Relaxed structures: Fm-3m MgO(100) on P-3m1 MgBe2N2(10-11)

4 cells of MgO(100) on 2 of MgBe2N2(10-11), with [011] along [1-210]; the film is strained by −0.7% and −4.4% in the plane and +1.7% along its normal. The learned potential PET-MAD placed the film on the substrate, for up to three pairs of terminations. DFT then relaxed up to 6 Å on each side of the interface, with the rest of the substrate held and the rest of the film rigid, and the same atoms of each slab alone.

The interface (28 Be, 50 Mg, 28 N and 36 O atoms), relaxed in r2SCAN+rVV10:
142
Lattice="2.9372 0 0 0 11.3149 0 0 0 48" pbc="T T F"
Be 2.936 2.039 7.337
Be 1.467 7.697 7.337
N 1.468 2.82 7.63
N 2.936 8.478 7.63
Mg 0 4.514 7.708
Mg 1.469 10.172 7.708
N 2.936 0.463 7.939
N 1.468 6.12 7.939
Be 1.467 1.196 8.485
Be 2.936 6.854 8.485
Be 1.469 3.163 9.379
Be 0 8.821 9.379
N 2.937 3.962 9.916
N 1.468 9.619 9.916
Mg 1.469 5.593 10.052
Mg 0 11.251 10.052
N 1.469 1.577 10.201
N 0 7.235 10.201
Be 2.937 2.381 10.722
Be 1.468 8.039 10.722
Be 0 4.302 11.642
Be 1.469 9.959 11.642
N 1.469 5.111 12.184
N 0 10.769 12.184
Mg 1.469 1.083 12.313
Mg 0 6.74 12.313
N 0 2.712 12.442
N 1.469 8.369 12.442
Be 1.469 3.521 12.984
Be 0 9.178 12.984
Be 1.469 5.446 13.914
Be 0 11.103 13.914
N 1.469 0.598 14.456
N 0 6.255 14.456
Mg 0 2.226 14.585
Mg 1.469 7.884 14.585
N 1.469 3.855 14.715
N 0 9.513 14.715
Be 0 4.665 15.256
Be 1.469 10.322 15.256
Be 1.469 0.932 16.186
Be 0 6.589 16.186
N 0 1.741 16.728
N 1.469 7.399 16.728
Mg 1.469 3.37 16.857
Mg 0 9.027 16.857
N 0 4.999 16.987
N 1.469 10.656 16.987
Be 0 0.151 17.529
Be 1.469 5.808 17.529
Be 0.057 2.071 18.454
Be 1.411 7.728 18.454
N 1.522 2.878 18.994
N 2.884 8.535 18.994
Mg 0.014 4.515 19.127
Mg 1.455 10.172 19.127
N 0.067 0.488 19.257
N 1.402 6.145 19.257
Be 1.576 1.293 19.794
Be 2.83 6.95 19.794
Be 1.605 3.229 20.703
Be 2.801 8.886 20.703
N 0.036 4.014 21.282
N 1.433 9.671 21.282
Mg 0.182 0.004 21.43
Mg 1.287 5.661 21.43
N 1.686 1.632 21.528
N 2.72 7.29 21.528
Be 0.259 2.471 21.998
Be 1.21 8.129 21.998
Mg 2.288 4.153 23.624
Mg 2.118 9.81 23.623
Mg 1.973 1.271 23.731
O 0.556 2.663 23.713
O 0.927 5.536 23.692
Mg 2.433 6.928 23.731
O 0.913 8.32 23.713
O 0.542 11.193 23.692
O 2.124 1.279 25.84
Mg 0.688 2.701 25.834
O 2.215 4.11 25.828
Mg 0.798 5.518 25.837
O 2.282 6.937 25.84
Mg 0.781 8.359 25.833
O 2.191 9.768 25.828
Mg 0.671 11.175 25.837
Mg 2.181 1.28 27.966
O 0.721 2.695 27.969
Mg 2.207 4.109 27.967
O 0.753 5.523 27.97
Mg 2.226 6.938 27.966
O 0.748 8.353 27.969
Mg 2.2 9.766 27.967
O 0.716 11.18 27.97
O 2.203 1.28 30.102
Mg 0.735 2.695 30.102
O 2.203 4.109 30.102
Mg 0.735 5.523 30.102
O 2.203 6.938 30.102
Mg 0.735 8.352 30.102
O 2.203 9.766 30.102
Mg 0.735 11.181 30.102
Mg 2.203 1.28 32.229
O 0.735 2.695 32.229
Mg 2.203 4.109 32.229
O 0.735 5.523 32.229
Mg 2.203 6.938 32.229
O 0.735 8.352 32.229
Mg 2.203 9.766 32.229
O 0.735 11.181 32.229
O 2.203 1.28 34.356
Mg 0.735 2.695 34.356
O 2.203 4.109 34.356
Mg 0.735 5.523 34.356
O 2.203 6.938 34.356
Mg 0.735 8.352 34.356
O 2.203 9.766 34.356
Mg 0.735 11.181 34.356
Mg 2.202 1.28 36.486
O 0.733 2.694 36.466
Mg 2.202 4.109 36.486
O 0.733 5.523 36.466
Mg 2.202 6.937 36.486
O 0.733 8.352 36.466
Mg 2.202 9.766 36.486
O 0.733 11.181 36.466
O 2.201 1.28 38.589
Mg 0.732 2.694 38.608
O 2.201 4.109 38.589
Mg 0.732 5.523 38.608
O 2.201 6.937 38.589
Mg 0.732 8.352 38.608
O 2.201 9.766 38.589
Mg 0.732 11.181 38.608
Mg 2.2 1.28 40.728
O 0.732 2.695 40.738
Mg 2.2 4.109 40.728
O 0.732 5.523 40.738
Mg 2.2 6.938 40.728
O 0.732 8.352 40.738
Mg 2.2 9.767 40.728
O 0.732 11.181 40.738

The strained slab of Fm-3m MgO(100) alone (36 Mg and 36 O atoms), relaxed in r2SCAN+rVV10:
72
Lattice="2.9372 0 0 0 11.3149 0 0 0 30.24" pbc="T T F"
Mg 2.206 1.278 6.607
O 0.737 2.692 6.569
Mg 2.206 4.106 6.607
O 0.737 5.521 6.569
Mg 2.206 6.935 6.607
O 0.737 8.349 6.569
Mg 2.206 9.764 6.607
O 0.737 11.178 6.569
O 2.206 1.278 8.728
Mg 0.737 2.692 8.722
O 2.206 4.106 8.728
Mg 0.737 5.521 8.722
O 2.206 6.935 8.728
Mg 0.737 8.349 8.722
O 2.206 9.764 8.728
Mg 0.737 11.178 8.722
Mg 2.206 1.278 10.86
O 0.737 2.692 10.859
Mg 2.206 4.106 10.86
O 0.737 5.521 10.859
Mg 2.206 6.935 10.859
O 0.737 8.349 10.859
Mg 2.206 9.764 10.86
O 0.737 11.178 10.859
O 2.206 1.278 12.993
Mg 0.737 2.692 12.993
O 2.206 4.106 12.993
Mg 0.737 5.521 12.993
O 2.206 6.935 12.993
Mg 0.737 8.349 12.993
O 2.206 9.764 12.993
Mg 0.737 11.178 12.993
Mg 2.206 1.278 15.12
O 0.737 2.692 15.12
Mg 2.206 4.106 15.12
O 0.737 5.521 15.12
Mg 2.206 6.935 15.12
O 0.737 8.349 15.12
Mg 2.206 9.764 15.12
O 0.737 11.178 15.12
O 2.206 1.278 17.247
Mg 0.737 2.692 17.247
O 2.206 4.106 17.247
Mg 0.737 5.521 17.247
O 2.206 6.935 17.247
Mg 0.737 8.349 17.247
O 2.206 9.764 17.247
Mg 0.737 11.178 17.247
Mg 2.204 1.277 19.377
O 0.736 2.692 19.357
Mg 2.204 4.106 19.377
O 0.736 5.521 19.357
Mg 2.204 6.935 19.377
O 0.736 8.349 19.357
Mg 2.204 9.763 19.377
O 0.736 11.178 19.357
O 2.204 1.277 21.48
Mg 0.735 2.692 21.499
O 2.204 4.106 21.48
Mg 0.735 5.52 21.499
O 2.204 6.935 21.48
Mg 0.735 8.349 21.499
O 2.204 9.763 21.48
Mg 0.735 11.178 21.499
Mg 2.203 1.278 23.618
O 0.735 2.692 23.629
Mg 2.203 4.106 23.618
O 0.735 5.521 23.629
Mg 2.203 6.935 23.618
O 0.735 8.35 23.629
Mg 2.203 9.764 23.618
O 0.735 11.178 23.629
